Relaxed surfaces of GeInHf2Te2 (P-4m2)

Miller indices refer to the conventional cell with roughly a = 4.0 Å, c = 8.7 Å. A slab's termination, or an adsorbate's site, needn't be the most stable one. Unless it was free, the lattice is the bulk crystal's, which may come from another functional.

A (001) slab (2 Ge, 4 Hf, 2 In and 4 Te atoms), relaxed in r2SCAN+rVV10:
12
Lattice="3.9229 0 0 0 3.9229 0 0 0 30.2695" pbc="T T F"
Te 0 1.961 7.38
Hf 1.961 0 8.555
Ge 0 0 10.8
In 1.961 1.961 10.802
Hf 0 1.961 13.054
Te 1.961 0 14.112
Te 0 1.961 16.158
Hf 1.961 0 17.216
Ge 0 0 19.469
In 1.961 1.961 19.468
Hf 0 1.961 21.715
Te 1.961 0 22.889

A (111) slab (5 Ge, 10 Hf, 5 In and 10 Te atoms), relaxed in r2SCAN+rVV10:
30
Lattice="5.5479 0 0 2.7739 9.0921 0 0 0 26.8357" pbc="T T F"
Te 4.222 2.668 7.542
Hf 1.482 1.716 7.88
Ge 5.465 8.359 7.971
In 2.721 8.136 8.084
Te 6.96 4.732 8.277
Hf 4.16 5.567 8.854
Hf 4.156 0.905 10.089
Te 1.39 1.902 10.602
In 5.525 7.43 10.688
Ge 2.759 7.371 10.751
Te 4.159 3.817 11.078
Hf 6.921 4.849 11.382
Hf 1.402 0.003 12.821
Te 4.173 1.011 13.069
In 2.755 6.553 13.418
Ge 5.535 6.553 13.418
Te 1.399 3.003 13.766
Hf 4.176 4.011 14.015
Hf 6.921 8.258 15.454
Te 1.385 0.198 15.757
Ge 2.759 5.735 16.084
In 5.525 5.676 16.147
Te 4.163 2.112 16.234
Hf 1.382 3.109 16.747
Hf 4.16 7.539 17.981
Te 6.96 8.375 18.558
In 2.721 4.971 18.752
Ge 5.465 4.748 18.864
Hf 4.256 2.299 18.956
Te 1.448 1.346 19.293

A (210) slab (12 Ge, 24 Hf, 12 In and 24 Te atoms), relaxed in r2SCAN+rVV10:
72
Lattice="8.772 0 0 0 17.3173 0 0 0 25.5263" pbc="T T F"
Te 5.334 11.814 7.304
In 1.083 0.533 7.392
Ge 3.324 16.496 7.768
Hf 5.272 14.755 7.875
Te 8.035 14.16 8.108
Te 7.997 5.381 8.209
Ge 3.266 8.568 8.622
Hf 8.058 2.397 8.722
Hf 7.777 11.119 8.683
In 6.037 0.156 8.807
Te 1.749 11.907 9.023
Te 2.003 3.267 9.112
In 6.116 8.585 9.265
Hf 1.706 6.391 9.415
Hf 1.696 15.001 9.382
Ge 0.028 8.689 9.899
Te 4.459 5.429 9.982
Hf 4.333 10.827 9.991
Ge 0 0.014 10.068
Te 4.3 13.924 10.253
Hf 4.459 2.347 10.352
Hf 6.973 15.165 10.883
In 2.689 17.312 10.866
Hf 7.074 6.389 10.963
Te 7.053 3.36 11.121
Te 6.939 12.008 11.097
In 2.562 8.681 11.19
Ge 5.335 0.026 11.691
Hf 0.962 2.257 11.812
Hf 0.841 10.974 11.831
Te 0.915 5.4 11.935
Ge 5.236 8.665 11.926
Te 0.792 14.059 11.91
Hf 3.583 6.393 12.741
In 7.896 8.697 12.706
Te 3.472 11.949 12.7
In 7.894 0.039 12.82
Te 3.545 3.29 12.826
Hf 3.434 15.052 12.786
Ge 1.782 0.007 13.601
Te 6.225 5.4 13.617
Te 6.103 14.058 13.591
Hf 6.177 2.316 13.695
Hf 6.055 10.916 13.715
Ge 1.683 8.684 13.836
In 4.456 0.023 14.336
Te 0.079 3.349 14.429
Te 8.737 12.018 14.405
Hf 0.044 6.506 14.644
Hf 8.716 15.047 14.563
In 4.329 8.653 14.661
Hf 2.559 11.006 15.174
Te 2.718 5.266 15.274
Hf 2.684 2.169 15.535
Ge 7.018 8.672 15.458
Te 2.559 14.088 15.545
Ge 6.989 0.03 15.627
Hf 5.322 6.342 16.144
Hf 5.312 15.05 16.111
In 0.901 17.244 16.261
Te 5.014 11.925 16.414
Te 5.268 3.248 16.504
In 0.981 8.815 16.719
Hf 8.013 2.46 16.843
Hf 7.731 11.056 16.804
Ge 3.752 17.226 16.905
Te 7.793 14.04 17.317
Te 7.755 5.502 17.419
Hf 1.745 6.097 17.651
Ge 3.694 7.837 17.758
In 5.934 9.192 18.134
Te 1.684 3.156 18.222

A (110) slab (10 Ge, 20 Hf, 10 In and 20 Te atoms), relaxed in r2SCAN+rVV10:
60
Lattice="5.5479 0 0 0 17.3173 0 0 0 28.8697" pbc="T T F"
In 2.774 0 7.356
Ge 0 0 7.847
Te 1.177 5.4 8.628
Te 4.371 11.917 8.628
Te 3.949 3.201 8.692
Te 1.599 14.117 8.692
Hf 1.18 2.234 9.041
Hf 4.368 15.084 9.041
Hf 3.945 6.26 9.188
Hf 1.602 11.057 9.188
Ge 2.774 8.659 9.877
In 0 8.659 10.034
Ge 2.774 0 10.289
In 0 0 10.535
Hf 1.3 6.391 11.583
Hf 4.248 10.926 11.583
Hf 4.086 2.266 11.666
Te 1.3 3.313 11.685
Te 4.074 5.312 11.739
Te 1.473 12.005 11.739
Te 4.248 14.005 11.685
Hf 1.462 15.052 11.666
In 2.774 8.659 12.845
Ge 0 8.659 12.894
In 2.774 0 13.134
Ge 0 0 13.232
Hf 1.33 2.231 14.448
Te 1.325 5.383 14.406
Hf 4.104 6.428 14.422
Hf 1.444 10.89 14.422
Te 4.223 11.935 14.406
Hf 4.218 15.086 14.448
Te 4.099 3.276 14.464
Te 1.449 14.041 14.464
Ge 2.774 8.659 15.638
In 0 8.659 15.735
In 0 0 16.024
Ge 2.774 0 15.975
Te 1.3 3.347 17.13
Te 4.247 13.971 17.13
Te 4.074 5.346 17.185
Hf 1.312 6.393 17.203
Hf 4.236 10.924 17.203
Te 1.474 11.971 17.185
Hf 4.074 2.268 17.287
Hf 1.474 15.05 17.287
In 2.774 8.659 18.335
Ge 0 8.659 18.581
In 2.774 0 18.836
Ge 0 0 18.992
Hf 1.172 2.398 19.682
Hf 4.376 14.919 19.682
Hf 3.954 6.425 19.829
Hf 1.594 10.892 19.829
Te 3.95 3.259 20.241
Te 1.175 5.458 20.178
Te 4.373 11.859 20.178
Te 1.597 14.059 20.241
Ge 2.774 8.659 21.023
In 0 8.659 21.513

A (212) slab (7 Ge, 14 Hf, 7 In and 14 Te atoms), relaxed in r2SCAN+rVV10 with the first 16 atoms held:
42
Lattice="8.772 0 0 1.7544 9.3426 0 0 0 26.3378" pbc="T T F"
Ge 3.509 2.636 11.136
Hf 5.263 0.221 11.168
In 6.14 2.965 11.949
Hf 4.386 5.379 11.918
Te 7.018 6.687 12.334
Te 9.649 8.915 12.378
Hf 1.754 0.88 12.794
Ge 8.772 3.294 12.762
Hf 9.649 6.038 13.543
In 2.632 3.624 13.575
Te 4.386 0.231 14.004
Te 3.509 7.346 13.96
Hf 7.018 1.539 14.42
Ge 5.263 3.953 14.388
In 7.895 4.283 15.201
Hf 6.14 6.697 15.169
Te 2.578 6.935 7.355
Ge 2.004 1.412 7.78
Hf 4.966 8.248 8.202
In 4.5 1.734 8.666
Hf 2.738 4.169 8.83
Te 7.827 7.663 8.876
Te 5.366 5.283 8.964
Ge 7.049 1.861 9.523
Hf 1.718 8.873 9.534
In 0.883 2.325 10.198
Hf 7.858 4.771 10.39
Te 1.707 6.055 10.72
Te 4.335 8.246 10.853
Te 8.781 8.022 15.464
Te 0.894 0.858 15.643
Hf 3.545 2.107 15.94
Ge 1.798 4.52 16.128
Hf 2.543 7.36 16.797
In 4.44 4.901 16.981
Te 6 1.637 17.377
Te 5.224 8.597 17.44
Hf 8.652 2.748 17.564
Ge 7.097 5.353 17.646
Hf 8.008 7.974 18.072
In 9.716 5.377 18.622
Te 10.446 9.289 18.943

A (113) slab (6 Ge, 12 Hf, 6 In and 12 Te atoms), relaxed in r2SCAN+rVV10:
36
Lattice="5.5479 0 0 2.7739 12.0094 0 0 0 27.5809" pbc="T T F"
Te 1.429 2.981 7.539
Hf 4.156 3.536 8.481
In 2.405 6.135 8.489
Ge 5.207 6.165 8.663
Te 4.201 0.879 9.441
Te 7.049 9.193 9.528
Hf 4.265 8.496 9.581
Hf 1.402 1.827 10.232
Ge 2.782 4.376 10.819
In 5.551 4.361 10.877
Te 4.247 11.085 11.291
Hf 6.985 6.835 11.439
Te 4.214 7.569 12.156
Hf 7 11.865 12.187
In 2.795 2.406 12.804
Ge 5.577 2.392 12.827
Te 6.981 9.181 13.372
Hf 4.198 4.936 13.465
Hf 4.198 9.948 14.116
Te 1.433 5.704 14.209
Ge 2.803 0.483 14.753
In 5.568 0.469 14.777
Hf 1.452 3.02 15.394
Te 4.214 7.315 15.425
Hf 6.984 8.049 16.143
Te 4.247 3.799 16.29
In 5.551 10.524 16.704
Ge 2.782 10.508 16.762
Hf 4.176 1.048 17.349
Hf 4.266 6.388 18
Te 1.427 1.996 18.14
Te 1.502 5.691 18.054
Ge 5.208 8.719 18.917
In 2.407 8.748 19.091
Hf 4.156 11.348 19.1
Te 6.976 11.903 20.042

A (321) slab (10 Ge, 20 Hf, 10 In and 20 Te atoms), relaxed in r2SCAN+rVV10 with the first 22 atoms held:
60
Lattice="10.2835 0 0 2.801 12.0031 0 0 0 25.923" pbc="T T F"
Hf 4.648 6.103 11.147
Hf 9.933 6.192 11.126
In 4.297 11.013 11.406
Te 2.035 4.474 11.534
Te 5.256 3.276 11.818
Ge 5.794 8.74 11.946
Hf 2.642 1.647 12.205
Hf 7.641 1.558 12.226
In 7.291 6.468 12.486
Te 7.829 11.932 12.613
Te 11.05 10.735 12.898
Ge 8.787 4.196 13.025
Hf 3.152 9.016 13.306
Hf 8.436 9.106 13.285
In 10.284 1.923 13.565
Te 10.822 7.387 13.693
Te 3.759 6.19 13.977
Ge 4.297 11.654 14.105
Hf 6.145 4.472 14.385
Hf 1.146 4.561 14.364
In 5.794 9.381 14.645
Te 3.531 2.842 14.772
Te 11.026 9.436 7.383
In 0.398 0.726 8.044
Te 10.776 5.829 8.054
Hf 2.908 7.754 8.231
Te 3.854 4.931 8.332
Hf 8.688 7.686 8.328
Ge 4.083 10.21 8.709
In 5.838 8.126 8.976
Te 3.527 1.455 9.206
Hf 1.298 3.292 9.158
Hf 6.071 3.267 9.241
Te 6.839 0.447 9.429
Ge 7.279 5.752 9.649
Hf 11.924 10.632 10.07
In 8.824 3.511 10.174
Hf 6.925 10.748 10.163
Te 9.343 9.095 10.561
Ge 10.268 1.259 10.844
Te 2.207 7.788 10.848
Te 6.751 1.603 15.042
Ge 7.27 7.109 15.243
Hf 11.928 11.854 15.365
Hf 4.147 0.008 15.562
In 8.779 4.817 15.597
Te 9.312 10.292 15.98
Te 2.191 9.109 16.293
Hf 4.558 7.39 16.388
Hf 9.931 7.366 16.445
Ge 10.247 2.517 16.711
In 1.466 0.242 16.853
Te 2.005 5.74 17.163
Ge 5.443 9.819 17.296
Hf 2.787 2.944 17.361
Hf 7.533 2.967 17.415
Te 5.335 4.81 17.433
In 7.602 8.383 17.923
Te 4.988 1.288 18.198
Ge 8.918 5.248 18.183

A (201) slab (6 Ge, 12 Hf, 6 In and 12 Te atoms), relaxed in r2SCAN+rVV10 with the first 15 atoms held:
36
Lattice="3.9229 0 0 0 17.7561 0 0 0 25.981" pbc="T T F"
Hf 0 5.817 10.829
In 1.961 8.011 11.326
Ge 0 16.889 11.326
Hf 1.961 1.327 11.823
Te 0 11.235 12.056
Te 1.961 4.354 12.509
Hf 0 14.262 12.742
Ge 0 7.578 13.239
In 1.961 16.456 13.239
Hf 1.961 9.772 13.736
Te 0 1.924 13.969
Te 1.961 12.799 14.422
Hf 0 4.951 14.655
In 1.961 7.145 15.152
Ge 0 16.023 15.152
Ge 0 0.309 7.544
In 1.961 8.008 7.584
Te 0 12.179 8.057
Hf 1.961 2.137 8.246
Te 1.961 5.208 8.606
Hf 0 15.007 9.134
In 1.961 17.216 9.291
Ge 0 8.704 9.513
Hf 1.961 10.772 9.84
Te 0 2.806 10.219
Te 1.961 13.636 10.682
Hf 1.961 0.423 15.638
Te 0 10.408 15.807
Hf 0 13.296 16.628
Te 1.961 3.931 16.802
In 1.961 15.641 17.221
Hf 0 6.096 17.334
Hf 1.961 9.099 17.524
Te 0 0.444 17.82
Te 1.961 11.981 18.365
Ge 0 8.062 18.97

A (102) slab (5 Ge, 10 Hf, 5 In and 10 Te atoms), relaxed in r2SCAN+rVV10 with the first 10 atoms held:
30
Lattice="3.9229 0 0 0 11.6846 0 0 0 28.1957" pbc="T T F"
In 1.961 2.465 11.918
Hf 1.961 5.449 11.975
Hf 0 9.849 13.314
Ge 0 1.148 13.371
Te 0 4.915 14.137
Te 1.961 7.749 14.059
In 1.961 11.516 14.825
Hf 1.961 2.815 14.882
Hf 0 7.214 16.221
Ge 0 10.199 16.278
Ge 0 6.34 7.494
Hf 0 3.535 7.828
Te 1.961 1.483 8.027
Te 0 10.117 8.096
In 1.961 5.279 9.042
Hf 1.961 8.222 9.016
Hf 0 0.803 10.259
Ge 0 3.841 10.512
Te 1.961 10.419 11.107
Te 0 7.576 11.201
Te 1.961 5.155 16.938
Te 0 2.252 17.254
In 1.961 8.842 17.633
Hf 1.961 0.097 17.806
Hf 0 4.88 19.035
Ge 0 7.573 19.339
Te 0 11.531 20.159
Hf 1.961 9.418 20.371
Te 1.961 3.899 20.888
In 1.961 6.711 21.337

A (211) slab (6 Ge, 12 Hf, 6 In and 12 Te atoms), relaxed in r2SCAN+rVV10 with the first 14 atoms held:
36
Lattice="8.772 0 0 -3.5088 8.8346 0 0 0 24.8636" pbc="T T F"
Te 5.263 4.459 10.486
Te -0.877 6.64 10.939
In 0.877 1.219 11.142
Hf -0.877 3.598 11.555
Hf 1.754 7.849 11.589
Ge 3.509 1.394 12.002
Te 1.754 4.807 12.205
Te 4.386 6.989 12.658
In 6.14 1.568 12.862
Hf 4.386 3.947 13.275
Hf -1.754 8.197 13.308
Ge 0 1.742 13.721
Te -1.754 5.156 13.925
Te 0.877 7.337 14.378
Te 6.166 5.975 7.289
In 8.024 0.874 7.562
Hf 6.329 3.123 8.347
Hf -0.166 7.025 8.367
Ge 1.813 0.49 8.605
Te 0.21 3.976 8.649
In 4.487 0.901 8.976
Te 2.64 6.378 9.002
Hf 5.279 7.491 9.845
Hf 2.668 3.222 9.97
Ge 7.027 1.024 10.261
In 2.645 1.93 14.491
Hf 3.514 8.492 14.912
Hf 0.872 4.286 15.151
Ge 5.246 2.045 15.831
Te 3.496 5.477 15.874
Te -2.782 7.786 16.242
In 7.908 2.152 16.347
Hf 3.37 0.021 16.546
Hf 6.225 4.719 16.466
Ge 1.901 2.326 17.001
Te -0.123 5.857 17.545

A (312) slab (9 Ge, 18 Hf, 9 In and 18 Te atoms), relaxed in r2SCAN+rVV10 with the first 20 atoms held:
54
Lattice="10.2835 0 0 4.2975 10.8656 0 0 0 26.297" pbc="T T F"
Te 3.759 8.445 11.078
Te 5.028 2.062 11.642
Hf 11.429 7.005 11.933
In 10.284 4.249 11.956
Hf 6.145 6.926 11.979
Ge 7.291 9.682 11.956
Te 8.249 1.003 12.27
Te 3.531 5.486 12.834
Ge 1.497 2.241 13.149
In 8.787 7.674 13.149
Hf 9.933 10.429 13.125
Hf 4.648 10.351 13.172
Te 6.752 4.428 13.463
Te 12.318 8.911 14.027
In 2.993 0.233 14.341
Hf 4.139 2.988 14.318
Ge 10.284 5.665 14.341
Hf 9.138 2.91 14.364
Te 5.256 7.853 14.655
Te 6.524 1.47 15.219
Te 12.52 9.056 7.318
In 9.289 4.901 8.123
Ge 5.894 10.174 8.348
Te 6.699 1.599 8.555
Hf 4.467 7.763 8.562
Hf 10.243 7.626 8.682
Te 12.333 5.847 9.173
In 7.387 8.181 9.341
Hf 9.031 0.082 9.566
Ge 10.06 2.713 9.58
Te 5.351 5.09 9.625
Hf 4.174 0.095 9.714
In 1.48 0.85 10.632
Te 10.864 9.548 10.562
Ge 8.75 6.207 10.7
Hf 7.605 3.464 10.753
Hf 2.674 3.601 10.877
In 1.532 3.628 15.443
Hf 7.615 6.273 15.439
Ge 8.709 9.022 15.609
Hf 2.658 6.441 15.659
Te 9.712 0.42 15.8
Te 5.001 4.883 16.632
Hf 6.04 9.775 16.648
Hf 11.496 9.894 16.746
In 10.214 7.09 16.84
Ge 2.942 1.633 17.033
Te 8.293 4.06 17.166
Hf 5.695 2.246 17.668
Hf 10.532 2.372 17.699
Ge 11.772 4.848 17.777
Te 3.551 8.367 17.778
In 8.666 10.286 18.066
Te 7.978 0.973 18.91
